Relaxed point defects in SiMgP2 (Pna21)

Each is one defect in a periodic cell, named by the atoms that it adds and removes. Nearby atoms may have rearranged, and its site needn't be the most stable one. Unless it was free, the lattice is the bulk crystal's, which may come from another functional.

One interstitial P atom (Mg16P33Si16, charge -3), loosely relaxed in r2SCAN:
65
Lattice="-6.5737 -8.0398 6.3486 6.5737 -8.0398 6.3486 -6.5737 8.0398 6.3486" pbc="T T T"
P 0.691 -2.887 2.484
Si -0.475 -1.067 3.187
P -3.536 -3.209 5.318
P -0.402 -0.912 5.465
P -0.722 -5.215 5.739
P 2.586 -6.772 5.803
P -3.911 1.061 5.782
Si -2.964 -5.247 6.138
Mg -5.931 5.011 6.214
Si -6.116 -7.14 6.314
Si -6.103 1.033 6.349
Si 0.456 -6.988 6.44
Si 3.816 -5.001 6.434
Mg -5.822 -3.128 6.382
Si -2.774 2.933 6.372
Mg 0.521 -3.072 6.525
Mg -2.656 -1.218 6.784
P -3.558 -5.077 8.222
P -2.099 -3.408 8.511
P -6.092 -7.311 8.584
P -6.501 1.01 8.563
P -2.866 3.22 8.631
P 0.378 -7.167 8.691
P 3.979 -4.987 8.682
P 3.957 -9.202 8.805
P 0.636 -10.906 8.879
P -2.564 -9.217 8.858
P -5.765 -2.714 8.892
P -9.06 -1.245 8.889
P 1.01 -2.872 8.969
P -2.956 -0.417 9.232
Mg -6.764 -5.006 9.423
Si -0.707 -1.1 9.406
Si -3.725 -11.027 9.545
Si 2.798 -11.023 9.465
Mg -3.754 -7.156 9.54
Mg -0.383 -4.887 9.505
Si -6.959 -0.938 9.541
Si -0.436 -9.06 9.569
Mg 2.788 -7.059 9.571
Mg -7.307 3.171 9.564
Si -3.678 -2.428 9.677
Mg -4.313 1.502 9.676
P -0.4 -0.916 11.707
P -3.672 -11.198 11.824
P -0.283 -8.943 11.821
P -10.09 -3.229 11.811
P -6.867 -0.812 11.81
P -10.617 0.98 11.775
P -3.711 -3.107 11.852
P -7.204 -5.239 11.996
P -0.671 -5.18 12.001
P -0.617 -13.26 12.068
P -3.924 -6.896 12.061
Mg -9.251 -0.984 12.645
Mg -2.724 -0.912 12.602
Mg -2.65 -9.053 12.714
Si -6.114 -7.079 12.698
Si -2.828 -4.994 12.659
Mg -6.058 -3.058 12.694
P -6.27 -7.254 14.91
P -3.029 -4.882 14.908
Mg -3.901 -7.22 15.617
Si -3.505 -11.18 15.895
Mg -7.099 -5.095 15.877

One interstitial P atom (Mg16P33Si16, charge +2, atomic moments summing to 0.5 μB), loosely relaxed in r2SCAN:
65
Lattice="-6.5737 -8.0398 6.3486 6.5737 -8.0398 6.3486 -6.5737 8.0398 6.3486" pbc="T T T"
P 0.675 -2.862 2.462
P -2.586 -1.14 2.506
Si -0.423 -1.045 3.175
P -3.693 -3.167 5.429
P -0.333 -0.868 5.408
P -4.003 -6.924 5.591
P 2.531 -6.906 5.678
P -4.008 1.125 5.685
P -0.74 -5.182 5.799
Si -6.142 -7.008 6.209
Si -2.935 -5.092 6.261
Si 3.675 -5.078 6.325
Mg -6.075 -3.031 6.288
Mg 0.562 -3.041 6.315
Mg -2.71 -0.994 6.288
Si -6.148 0.982 6.337
Mg -6.067 4.949 6.252
Si 0.392 -7.057 6.361
Si -2.877 2.961 6.352
P -6.331 -7.145 8.479
P 0.238 -7.225 8.621
P -3.147 -4.968 8.577
P 3.513 -4.923 8.574
P -6.295 0.901 8.59
P -2.97 3.119 8.597
P 0.756 -10.943 8.802
P -2.594 -9.264 8.84
P -5.951 -2.793 8.829
P 0.669 -2.78 8.836
P -2.634 -1.215 8.823
P -9.213 -1.217 8.906
Mg -0.534 -4.906 9.334
Si -3.759 -11.08 9.498
Si 2.883 -11.033 9.523
Si -0.428 -9.194 9.454
Mg 2.642 -7.095 9.504
Mg -7.284 -4.881 9.47
Si -3.815 -2.98 9.53
Si -7.063 -0.978 9.52
Si -0.505 -0.993 9.52
Mg -3.92 0.932 9.472
P -4.853 -5.997 9.609
Mg -7.12 3.074 9.59
Mg -2.343 -7.153 10.262
P -3.689 -11.258 11.744
P -0.478 -8.881 11.717
P -10.263 -3.213 11.785
P -3.684 -3.195 11.772
P -6.977 -0.863 11.768
P -0.413 -0.865 11.764
P -0.775 -5.283 11.895
P -0.738 -13.218 12.013
P -7.314 -5.211 11.991
P -3.951 -6.919 12.291
Mg -6.061 -3.07 12.614
Si -6.191 -7.028 12.701
Mg -9.34 -1.01 12.655
Mg -2.777 -0.989 12.661
Mg -2.771 -9.173 12.771
Si -2.845 -5.014 12.762
P -6.3 -7.158 14.945
P -2.878 -4.863 14.995
Mg -3.894 -7.077 15.711
Mg -7.186 -4.966 15.826
Si -3.776 -11.082 15.891

One interstitial Mg atom (Mg17P32Si16, charge +2), relaxed in r2SCAN:
65
Lattice="-6.5737 -8.0398 6.3486 6.5737 -8.0398 6.3486 -6.5737 8.0398 6.3486" pbc="T T T"
P 0.706 -2.88 2.625
P -2.604 -1.181 2.605
Si -0.449 -1.051 3.253
P -3.63 -3.187 5.507
P -0.411 -0.94 5.54
P -4 -6.967 5.699
P 2.61 -6.854 5.687
P -0.716 -5.153 5.748
P -4.056 1.314 5.651
Mg 0.959 -3.038 6.107
Mg -2.902 -0.773 6.209
Si -2.928 -5.149 6.343
Si -6.133 -7.109 6.414
Si 0.468 -7.005 6.387
Si 3.795 -5.069 6.374
Mg -6.04 -3.07 6.359
Si -6.158 1.048 6.396
Si -2.828 3.049 6.354
Mg -5.984 4.969 6.418
Mg -1.521 -3.013 7.343
P 0.346 -7.176 8.626
P -2.9 -4.858 8.634
P 3.627 -4.889 8.612
P -6.234 0.849 8.641
P -2.921 3.17 8.597
P -6.218 -7.215 8.675
P 0.662 -2.848 8.837
P -2.623 -1.211 8.842
P 0.677 -10.892 8.928
P -2.582 -9.195 8.871
P -5.94 -2.863 8.894
Si -3.68 -11.04 9.523
Mg -3.847 -7.094 9.548
Mg 2.699 -7.063 9.489
Mg -7.168 -5.022 9.524
Mg -3.873 1.005 9.489
Mg -7.176 3.029 9.518
Si 2.825 -11.051 9.575
Si -0.441 -9.044 9.556
Mg -0.513 -5.043 9.634
Si -3.824 -3.021 9.594
Si -7.049 -1.016 9.559
Si -0.461 -1.012 9.593
P -3.303 -11.17 11.742
P -0.271 -8.883 11.802
P -10.217 -3.131 11.776
P -3.669 -3.15 11.832
P -0.395 -0.923 11.842
P -6.887 -0.836 11.802
P -0.637 -13.306 12.095
P -4.011 -6.875 12.083
P -7.26 -5.228 12.055
P -0.734 -5.173 12.127
Mg -2.618 -8.925 12.707
Mg -6.03 -3.065 12.724
Mg -9.231 -0.993 12.686
Si -6.16 -7.064 12.772
Si -2.891 -5.03 12.753
Mg -2.756 -0.97 12.753
P -6.268 -7.184 15.018
P -2.972 -4.887 15.007
P -2.619 -9.208 15.223
Mg -3.891 -7.088 15.849
Si -3.727 -11.056 15.868
Mg -7.159 -4.984 15.909

One interstitial Mg atom (Mg17P32Si16, charge +1, atomic moments summing to 0.3 μB), relaxed in r2SCAN:
65
Lattice="-6.5737 -8.0398 6.3486 6.5737 -8.0398 6.3486 -6.5737 8.0398 6.3486" pbc="T T T"
P 0.707 -2.878 2.617
P -2.611 -1.179 2.6
Si -0.46 -1.06 3.263
P -3.642 -3.205 5.506
P -0.395 -0.954 5.552
P -4.014 -6.979 5.702
P 2.596 -6.851 5.698
P -4.042 1.308 5.657
P -0.662 -5.118 5.768
Mg 0.973 -3.077 6.145
Mg -2.895 -0.791 6.198
Si -2.902 -5.163 6.334
Si -6.144 -7.124 6.411
Si 0.454 -7.003 6.374
Si 3.785 -5.068 6.38
Mg -6.042 -3.078 6.358
Si -6.148 1.051 6.396
Si -2.821 3.056 6.357
Mg -5.995 4.966 6.412
Mg -1.532 -3.003 7.333
P 0.347 -7.175 8.62
P -2.923 -4.857 8.623
P 3.62 -4.869 8.615
P -6.221 0.865 8.646
P -2.908 3.171 8.603
P -6.235 -7.227 8.679
P 0.653 -2.865 8.807
P -2.627 -1.199 8.845
P 0.674 -10.894 8.926
P -2.585 -9.188 8.874
P -5.944 -2.863 8.893
P -9.178 -1.158 8.882
Si -3.678 -11.04 9.522
Mg -3.861 -7.081 9.537
Mg 2.697 -7.049 9.485
Mg -7.173 -5.019 9.517
Mg -3.864 1.007 9.504
Mg -7.159 3.039 9.549
Si 2.823 -11.054 9.581
Si -0.442 -9.042 9.554
Mg -0.53 -5.034 9.602
Si -3.825 -3.018 9.591
Si -7.04 -1.01 9.561
Si -0.456 -1.016 9.573
P -3.281 -11.165 11.733
P -0.274 -8.882 11.804
P -3.68 -3.154 11.836
P -10.23 -3.133 11.787
P -6.893 -0.861 11.807
P -0.412 -0.931 11.829
P -0.637 -13.306 12.104
P -4 -6.877 12.078
P -7.256 -5.224 12.051
P -0.732 -5.175 12.109
Mg -2.619 -8.927 12.715
Mg -6.039 -3.076 12.727
Mg -9.238 -0.999 12.685
Mg -2.766 -0.97 12.744
Si -6.15 -7.058 12.766
Si -2.886 -5.031 12.752
P -6.26 -7.172 15.014
P -2.955 -4.883 15.01
Si -3.74 -11.035 15.877
Mg -3.89 -7.082 15.856
Mg -7.151 -4.981 15.923

One interstitial Si atom (Mg16P32Si17, charge +4), loosely relaxed in r2SCAN:
65
Lattice="-6.5737 -8.0398 6.3486 6.5737 -8.0398 6.3486 -6.5737 8.0398 6.3486" pbc="T T T"
P 0.759 -2.856 2.488
P -2.566 -1.22 2.664
Si -0.346 -1.041 3.192
Mg -2.616 -1.021 5.394
P -0.181 -0.903 5.439
P -3.724 -3.253 5.479
P -3.986 -6.912 5.711
P -0.694 -5.252 5.703
P -4.044 1.127 5.816
P 2.575 -6.927 5.858
Mg -6.122 -3.246 6.22
Si -6.142 -7.088 6.335
Mg 0.615 -3.134 6.331
Si -6.269 1.15 6.29
Mg -5.988 5.015 6.309
Si 0.411 -7.072 6.414
Si -2.842 -5.094 6.394
Si 3.697 -5.073 6.418
Si -2.775 2.985 6.39
Si -4.644 -0.816 7.519
P -6.209 -7.212 8.579
P -2.958 -4.899 8.641
P -6.073 0.72 8.557
P -2.897 3.156 8.622
P 0.325 -7.186 8.665
P 3.646 -4.859 8.66
P 0.666 -2.854 8.843
P -5.784 -2.64 8.751
P 0.714 -10.933 8.914
P -2.745 -1.157 8.938
P -2.541 -9.232 8.972
Mg 2.702 -7.062 9.447
Mg -7.131 -5.031 9.422
Si -0.428 -0.981 9.436
Mg -3.852 -7.104 9.513
Mg -0.589 -4.977 9.466
Mg -7.062 3.107 9.533
Si -3.689 -11.066 9.563
Si 2.856 -11.145 9.557
Si -0.378 -9.088 9.557
Si -3.719 -3.073 9.635
Si -7.145 -0.999 9.635
Mg -3.725 1.113 9.761
P -0.404 -0.892 11.702
P -3.596 -11.24 11.807
P -10.215 -3.22 11.807
P -0.214 -8.898 11.855
P -3.707 -3.164 11.863
P -6.967 -0.908 11.852
P -0.771 -13.351 12.035
P -3.927 -6.892 12.045
P -7.238 -5.228 11.975
P -0.751 -5.092 12.006
Mg -2.707 -9.055 12.686
Si -6.074 -7.022 12.692
Si -2.878 -5.043 12.722
Mg -6.072 -3.095 12.742
Mg -9.325 -1.007 12.764
Mg -2.711 -1.013 12.781
P -6.232 -7.146 14.924
P -2.86 -4.945 14.977
P -2.65 -9.207 15.223
Si -3.768 -11.044 15.913
Mg -3.893 -7.074 15.88
Mg -7.14 -5.003 15.877

One interstitial Si atom (Mg16P32Si17, charge +3, atomic moments summing to 0.5 μB), loosely relaxed in r2SCAN:
65
Lattice="-6.5737 -8.0398 6.3486 6.5737 -8.0398 6.3486 -6.5737 8.0398 6.3486" pbc="T T T"
P 0.738 -2.873 2.496
P -2.574 -1.203 2.678
Si -0.353 -1.045 3.187
P -0.13 -0.905 5.426
P -3.699 -3.236 5.484
Mg -2.569 -1.006 5.504
P -3.985 -6.902 5.706
P -0.69 -5.243 5.697
P 2.583 -6.913 5.825
P -4.014 1.136 5.794
Mg -6.105 -3.178 6.239
Si -6.137 -7.076 6.339
Mg 0.617 -3.139 6.344
Si -6.238 1.113 6.272
Mg -5.978 5.022 6.31
Si 0.421 -7.065 6.405
Si -2.838 -5.091 6.395
Si 3.718 -5.066 6.405
Si -2.799 2.998 6.387
Si -4.641 -0.872 7.487
P -6.076 0.705 8.549
P -6.217 -7.21 8.584
P -2.954 -4.912 8.644
P -2.909 3.15 8.622
P 0.325 -7.194 8.655
P 3.636 -4.869 8.652
P -5.829 -2.742 8.815
P 0.703 -10.919 8.908
P -2.578 -9.234 8.926
P 0.666 -2.857 8.86
P -2.708 -1.188 8.889
Mg -7.138 -5.025 9.443
Si -0.428 -9.084 9.548
Mg -3.864 -7.107 9.523
Mg 2.692 -7.06 9.482
Mg -0.588 -4.989 9.483
Si -0.436 -0.99 9.464
Mg -7.069 3.063 9.517
Si -3.704 -11.07 9.554
Si 2.845 -11.124 9.565
Si -3.718 -3.071 9.624
Si -7.122 -1.029 9.62
Mg -3.72 1.062 9.713
P -0.403 -0.883 11.728
P -3.602 -11.24 11.8
P -0.326 -8.889 11.823
P -10.204 -3.194 11.801
P -6.948 -0.904 11.842
P -3.678 -3.147 11.859
P -0.737 -13.316 12.042
P -7.255 -5.226 11.993
P -0.725 -5.105 12.025
P -3.94 -6.864 12.054
Mg -2.75 -9.036 12.686
Si -6.082 -7.013 12.701
Si -2.86 -5.029 12.725
Mg -6.049 -3.096 12.729
Mg -9.313 -0.993 12.731
Mg -2.71 -0.992 12.795
P -6.237 -7.156 14.938
P -2.874 -4.927 14.981
P -2.643 -9.209 15.224
Si -3.762 -11.047 15.907
Mg -3.89 -7.07 15.873
Mg -7.143 -4.995 15.874

P in place of one Mg atom (Mg15P33Si16, charge +3), relaxed in r2SCAN:
64
Lattice="-6.5737 -8.0398 6.3486 6.5737 -8.0398 6.3486 -6.5737 8.0398 6.3486" pbc="T T T"
P 0.662 -2.836 2.616
Si -0.461 -0.976 3.198
P -3.6 -3.168 5.37
P -0.415 -0.699 5.445
P -3.998 -6.886 5.716
P 2.612 -6.848 5.652
P -0.713 -5.349 5.674
P -3.893 1.234 5.736
Mg 0.529 -3.036 6.245
Si -2.861 -5.069 6.35
Mg -5.962 -3.081 6.289
Si -6.094 1.039 6.329
Si 0.527 -7.079 6.414
Si -6.154 -7.038 6.356
Si 3.729 -5.013 6.372
Mg -2.756 -0.967 6.376
Si -2.83 3.141 6.41
Mg -6.011 5.001 6.424
P -6.252 -7.164 8.61
P 0.386 -7.172 8.632
P -2.939 -4.875 8.623
P 3.599 -4.899 8.623
P -6.252 0.816 8.6
P -2.964 3.204 8.642
P 0.701 -10.906 8.67
P 3.977 -9.202 8.839
P -5.907 -2.895 8.817
P 0.663 -2.844 8.804
P -2.631 -9.195 8.867
P -9.176 -1.184 8.917
P -2.641 -1.184 8.931
Mg -7.18 -4.983 9.446
Si 2.925 -11.061 9.46
Si -0.493 -9.01 9.458
Mg -3.889 -7.054 9.482
Mg -0.565 -4.964 9.485
Si -3.799 -3.013 9.495
Si -7.021 -1.099 9.487
Si -0.462 -1.042 9.523
Mg -3.885 0.987 9.458
Mg -7.131 3.014 9.503
Si -3.747 -11.012 9.587
Mg 2.736 -7.086 9.556
P -0.255 -8.918 11.71
P -3.638 -11.164 11.829
P -10.269 -3.125 11.773
P -0.341 -0.893 11.775
P -3.82 -3.157 11.875
P -6.858 -1.074 11.854
P -0.693 -13.228 12.042
P -3.919 -6.893 12.038
P -0.696 -5.142 12.035
P -7.124 -4.984 12.08
Mg -2.614 -9.021 12.703
P -5.929 -3.046 12.696
Mg -9.341 -0.991 12.695
Mg -2.693 -0.891 12.665
Si -6.019 -6.985 12.772
Si -2.838 -5.087 12.759
P -6.242 -7.174 14.991
P -2.932 -4.933 14.979
Si -3.778 -11.061 15.86
Mg -3.882 -7.098 15.893
Mg -7.196 -5.03 15.866

P in place of one Mg atom (Mg15P33Si16, charge +1), relaxed in r2SCAN:
64
Lattice="-6.5737 -8.0398 6.3486 6.5737 -8.0398 6.3486 -6.5737 8.0398 6.3486" pbc="T T T"
P 0.71 -2.86 2.507
P -2.595 -1.175 2.506
Si -0.445 -1.048 3.184
P -3.716 -3.148 5.39
P -0.401 -0.966 5.444
P -3.949 -6.886 5.734
P 2.627 -6.792 5.672
P -0.717 -5.127 5.679
P -3.961 1.209 5.7
Si 3.793 -4.993 6.341
Si -6.142 1.03 6.315
Mg -5.942 4.976 6.319
Si -6.115 -7.046 6.371
Si 0.499 -6.879 6.367
Si -2.878 -5 6.352
Mg -6.037 -3.06 6.365
Mg 0.631 -3.068 6.354
Mg -2.763 -0.982 6.353
Si -2.774 3 6.38
P 0.704 -10.86 8.632
P -6.259 -7.188 8.627
P 0.375 -7.108 8.604
P -2.996 -4.865 8.631
P 3.661 -4.878 8.598
P -6.232 0.855 8.585
P -2.913 3.173 8.623
P -2.615 -9.197 8.835
P -5.963 -2.863 8.912
P 0.699 -2.873 8.897
P -9.172 -1.161 8.908
P -2.643 -1.198 8.932
Si -0.468 -8.993 9.421
Si -3.72 -11.037 9.535
Si 2.86 -11.043 9.476
Mg -3.893 -7.076 9.498
Mg 2.738 -7.057 9.513
Mg -0.623 -4.966 9.51
Mg -3.864 0.992 9.484
Mg -7.139 3.055 9.483
Mg -7.167 -5.03 9.58
Si -3.833 -3.004 9.554
Si -0.466 -1.064 9.566
Si -7.025 -1 9.557
P -0.287 -8.917 11.689
P -3.586 -11.157 11.789
P -10.132 -3.166 11.792
P -0.365 -0.889 11.813
P -6.776 -0.782 11.845
P -3.839 -3.144 11.903
P -0.641 -13.241 12.002
P -0.76 -5.157 12.048
P -3.983 -6.923 12.054
P -7.173 -5.308 12.112
P -6.03 -2.94 12.626
Mg -2.626 -8.997 12.691
Si -6.128 -7.171 12.73
Mg -9.213 -0.976 12.655
Mg -2.746 -0.908 12.678
Si -2.924 -5.081 12.764
P -6.247 -7.25 14.976
P -2.966 -4.921 15
Mg -7.116 -5.017 15.776
Si -3.714 -11.062 15.891
Mg -3.903 -7.102 15.9

P in place of one Mg atom (Mg15P33Si16, charge +2, atomic moments summing to 0.5 μB), relaxed in r2SCAN:
64
Lattice="-6.5737 -8.0398 6.3486 6.5737 -8.0398 6.3486 -6.5737 8.0398 6.3486" pbc="T T T"
P 0.692 -2.846 2.553
Si -0.455 -1.017 3.189
P -3.663 -3.159 5.384
P -0.409 -0.833 5.444
P -3.977 -6.88 5.726
P 2.619 -6.816 5.662
P -0.709 -5.217 5.684
P -3.923 1.217 5.714
Mg -6.002 -3.064 6.328
Mg 0.574 -3.041 6.302
Si -6.116 1.042 6.32
Si -6.136 -7.045 6.366
Si 0.509 -6.973 6.381
Si -2.867 -5.031 6.352
Si 3.759 -5.001 6.358
Mg -2.761 -0.98 6.371
Si -2.799 3.068 6.394
Mg -5.971 4.991 6.366
P -6.253 -7.181 8.621
P 0.379 -7.146 8.61
P -2.974 -4.867 8.628
P 3.624 -4.886 8.611
P -6.235 0.846 8.589
P -2.93 3.184 8.632
P 0.71 -10.895 8.663
P -2.622 -9.199 8.849
P 3.976 -9.212 8.847
P -5.942 -2.871 8.864
P 0.68 -2.856 8.854
P -9.173 -1.173 8.904
P -2.64 -1.199 8.937
Si -0.478 -9.008 9.437
Si 2.896 -11.059 9.472
Mg -3.886 -7.067 9.491
Mg 2.734 -7.074 9.528
Mg -7.173 -5.003 9.497
Mg -0.595 -4.967 9.488
Si -3.826 -3.01 9.533
Si -7.023 -1.035 9.522
Si -0.462 -1.05 9.546
Mg -3.871 0.986 9.472
Mg -7.13 3.041 9.498
Si -3.73 -11.028 9.556
P -0.268 -8.91 11.697
P -3.616 -11.163 11.805
P -10.192 -3.146 11.782
P -6.836 -0.894 11.837
P -0.36 -0.891 11.796
P -3.839 -3.162 11.899
P -0.666 -13.233 12.033
P -3.947 -6.912 12.048
P -0.725 -5.144 12.032
P -7.148 -5.168 12.084
Mg -2.617 -9.015 12.692
P -5.986 -3.028 12.672
Mg -9.281 -0.977 12.673
Mg -2.729 -0.903 12.671
Si -6.068 -7.081 12.754
Si -2.873 -5.089 12.765
P -6.246 -7.206 14.986
P -2.942 -4.933 14.993
Mg -7.155 -5.022 15.842
Si -3.746 -11.057 15.876
Mg -3.893 -7.103 15.897

Mg in place of one P atom (Mg17P31Si16, charge +1), relaxed in r2SCAN:
64
Lattice="-6.5737 -8.0398 6.3486 6.5737 -8.0398 6.3486 -6.5737 8.0398 6.3486" pbc="T T T"
P 0.741 -2.813 2.513
P -2.421 -1.131 2.559
Si -0.263 -0.966 3.395
P -3.591 -3.182 5.431
P -0.328 -0.993 5.62
P -3.959 -6.88 5.712
P 2.656 -6.926 5.701
P -0.669 -5.246 5.679
P -3.968 1.111 5.668
Si 3.808 -5.06 6.249
Si 0.491 -7.061 6.34
Mg -5.985 -3.065 6.254
Si -6.115 1.023 6.34
Mg -5.889 5.034 6.309
Si -6.134 -6.897 6.361
Si -2.819 -5.07 6.351
Mg 0.611 -3.176 6.366
Mg -2.715 -1.012 6.366
Si -2.801 2.89 6.35
P 3.747 -4.999 8.545
P 0.317 -7.162 8.59
P -3.114 -5 8.604
P -6.229 0.931 8.597
P -2.914 3.088 8.584
P -2.601 -9.276 8.843
Mg -7.166 -6.541 8.794
P -5.871 -2.79 8.815
P 0.745 -10.821 8.864
P 0.651 -2.943 8.894
P -2.58 -1.24 8.887
Si -3.712 -11.117 9.511
Si 2.914 -11.003 9.53
Si -0.451 -9.033 9.522
Mg -4.042 -7.245 9.466
Mg 2.661 -7.153 9.48
Mg -0.722 -5.053 9.506
Si -3.736 -3.054 9.548
Si -6.988 -0.947 9.487
Mg -3.846 0.907 9.511
Mg -7.162 3.122 9.49
Si -0.423 -1.043 9.553
Mg -7.742 -3.758 10.158
P -9.989 -3.218 11.708
P -6.877 -0.905 11.747
P -0.673 -13.172 11.846
P -3.638 -11.237 11.767
P -0.331 -8.891 11.771
P -3.608 -3.184 11.792
P -0.244 -0.829 11.783
P -3.918 -6.913 12.009
P -7.207 -5.338 12.016
P -0.636 -5.16 12.047
Mg -2.685 -9.06 12.646
Si -2.8 -5.053 12.695
Mg -5.925 -3.094 12.728
Mg -2.59 -1.018 12.69
Mg -9.239 -0.943 12.662
Si -6.027 -7.15 12.752
P -2.963 -4.88 14.947
P -6.176 -7.212 14.983
P -2.608 -9.283 15.2
Mg -7.093 -4.966 15.708
Si -3.774 -11.147 15.814
Mg -3.831 -7.09 15.887

Mg in place of one P atom (Mg17P31Si16, charge +3), relaxed in r2SCAN:
64
Lattice="-6.5737 -8.0398 6.3486 6.5737 -8.0398 6.3486 -6.5737 8.0398 6.3486" pbc="T T T"
P 0.635 -2.81 2.519
P -2.522 -1.094 2.522
Si -0.332 -0.847 3.191
P -3.71 -3.168 5.447
P -0.392 -0.86 5.45
P 2.503 -6.884 5.662
P -4.008 1.13 5.703
P -4.007 -6.929 5.833
P -0.76 -5.171 5.754
Si 3.607 -5.061 6.32
Mg 0.553 -3.031 6.26
Mg -6.055 -2.939 6.32
Mg -2.742 -1 6.322
Mg -6.072 4.988 6.325
Si 0.37 -7.014 6.365
Si -2.898 -5.011 6.401
Si -6.148 1.028 6.354
Si -2.874 2.963 6.358
P 0.236 -7.146 8.637
P 3.563 -4.93 8.572
P -6.291 0.894 8.603
P -2.954 3.142 8.613
P -3.183 -5.073 8.671
P 0.734 -10.868 8.839
P -2.666 -9.211 8.844
Mg -4.648 -7.352 8.761
P 0.702 -2.779 8.784
P -2.666 -1.276 8.842
P -5.931 -2.829 8.861
P -9.21 -1.202 8.933
Mg -0.614 -4.792 9.322
Si -3.804 -11.079 9.509
Si 2.906 -10.988 9.538
Si -0.448 -9.102 9.468
Mg 2.642 -7.098 9.52
Mg -7.282 -4.845 9.545
Si -7.052 -0.989 9.54
Si -0.522 -1.023 9.461
Mg -3.908 0.922 9.453
Mg -7.181 3.079 9.55
Si -3.803 -3.076 9.58
Mg -2.095 -7.01 10.375
P -0.517 -8.824 11.74
P -0.451 -0.857 11.72
P -3.658 -11.202 11.757
P -10.302 -3.235 11.781
P -3.651 -3.161 11.818
P -6.936 -0.861 11.787
P -0.779 -5.22 11.947
P -4.022 -6.866 12.049
P -7.294 -5.205 12.03
Si 0.391 -14.975 12.109
P -0.752 -13.144 12.113
Mg -9.278 -1.113 12.613
Si -6.177 -7.041 12.707
Mg -6.024 -3.062 12.651
Mg -2.805 -0.939 12.705
Mg -2.858 -9.048 12.791
Si -2.903 -5.036 12.762
P -6.285 -7.154 14.972
P -2.977 -4.884 15.011
Mg -3.904 -7.11 15.843
Mg -7.165 -4.928 15.825
Si -3.766 -11.086 15.888

Mg in place of one P atom (Mg17P31Si16, charge +5), relaxed in r2SCAN:
64
Lattice="-6.5737 -8.0398 6.3486 6.5737 -8.0398 6.3486 -6.5737 8.0398 6.3486" pbc="T T T"
P 0.688 -2.923 2.525
P -2.579 -1.107 2.661
Si -0.378 -1.069 3.172
P 0.066 -0.921 5.373
P -3.609 -3.057 5.562
P -3.982 -6.834 5.702
P 2.536 -6.919 5.815
P -0.715 -5.211 5.77
P -4.035 1.107 5.771
Mg -2.267 -0.914 6.013
Si -6.124 -7.077 6.336
Si -6.242 1.105 6.332
Si 0.388 -7.047 6.444
Si 3.681 -5.086 6.409
Si -2.865 -5.02 6.392
Mg 0.652 -3.158 6.397
Si -2.864 2.956 6.425
Mg -5.964 4.974 6.354
Mg -4.791 -1.148 7.187
P -6.147 -7.271 8.572
P -3.23 -4.92 8.634
P -6.171 0.686 8.613
P 0.236 -7.197 8.684
P 3.571 -4.885 8.653
P -3.004 3.084 8.652
P -2.625 -1.174 8.791
P 0.594 -2.915 8.914
P 0.685 -10.932 9
P -2.639 -9.279 8.97
Mg 2.596 -7.056 9.534
Mg -0.706 -5.031 9.511
Si -0.414 -1.024 9.542
Si -3.763 -11.121 9.588
Si 2.89 -10.996 9.606
Si -0.501 -9.084 9.586
Mg -7.36 -5.386 9.583
Mg -7.09 3.034 9.58
Mg -3.879 -7.181 9.651
Si -3.197 -3.081 9.729
Mg -3.83 0.959 9.696
Si -7.53 -0.607 9.766
Mg 0.456 -11.305 11.673
P -3.597 -11.261 11.82
P -0.334 -0.917 11.779
P -0.389 -8.896 11.878
P -10.186 -3.198 11.852
P -3.633 -3.077 11.874
P -7.032 -0.887 11.865
P -0.779 -13.374 12.052
P -3.925 -6.786 12.136
P -7.284 -5.244 12.077
P -0.739 -5.121 12.054
Mg -2.809 -9.022 12.633
Si -6.063 -7.023 12.725
Mg -6.083 -3.109 12.739
Si -2.843 -4.972 12.815
Mg -9.411 -0.966 12.81
Mg -2.647 -0.91 12.815
P -6.211 -7.227 14.955
P -2.892 -4.844 15.058
P -2.755 -9.3 15.176
Mg -7.248 -5.136 15.826
Mg -3.894 -7.011 15.868
Si -3.856 -11.122 15.988

Mg in place of one P atom (Mg17P31Si16, charge -1), loosely relaxed in r2SCAN:
64
Lattice="-6.5737 -8.0398 6.3486 6.5737 -8.0398 6.3486 -6.5737 8.0398 6.3486" pbc="T T T"
P 0.707 -2.913 2.566
P -2.528 -1.206 2.569
Si -0.393 -1.116 3.366
P -3.65 -3.187 5.425
P -0.375 -0.953 5.597
P -3.948 -6.882 5.703
P 2.655 -6.89 5.746
P -0.679 -5.204 5.672
P -3.97 1.183 5.697
Si -6.16 -6.986 6.217
Si 3.849 -5.047 6.32
Mg -6.03 -3.077 6.268
Mg 0.617 -3.126 6.349
Mg -2.764 -0.998 6.327
Si 0.478 -7.012 6.366
Si -2.827 -5.05 6.357
Si -6.125 1.054 6.374
Si -2.826 2.995 6.404
Mg -5.949 5.037 6.355
Mg -7.207 -6.979 8.49
P 0.356 -7.155 8.62
P 3.976 -4.998 8.624
P -2.937 -4.888 8.616
P -6.233 0.942 8.632
P -3.011 3.132 8.632
P -5.791 -2.671 8.786
P -2.529 -1.184 8.847
P 0.581 -10.821 8.882
P -2.737 -9.12 8.926
P 0.821 -3 8.853
P -9.126 -1.235 8.866
Mg -4.371 -6.892 9.427
Si 2.745 -11.029 9.529
Si -0.553 -8.98 9.542
Mg 2.717 -7.099 9.5
Mg -0.596 -5.003 9.538
Si -3.675 -2.972 9.502
Si -0.352 -1.137 9.462
Si -6.992 -0.945 9.532
Mg -7.235 3.089 9.49
Si -3.736 -11.054 9.563
Mg -3.848 0.927 9.55
Mg -6.683 -4.719 9.816
P -0.286 -0.883 11.67
P -0.671 -13.189 11.795
P -3.606 -11.212 11.817
P -0.331 -8.862 11.792
P -10.135 -3.179 11.798
P -3.646 -3.16 11.768
P -6.91 -0.839 11.79
P -3.957 -6.885 11.995
P -0.684 -5.146 12.078
P -7.216 -5.195 12.23
Mg -2.695 -9.004 12.667
Si -6.072 -7.09 12.743
Si -2.86 -5.042 12.695
Mg -5.975 -2.996 12.732
Mg -9.273 -0.961 12.724
Mg -2.595 -1.012 12.689
P -3.045 -4.873 14.944
P -6.158 -7.253 14.975
Mg -7.17 -5.015 15.624
Si -3.58 -11.173 15.888
Mg -3.822 -7.115 15.878
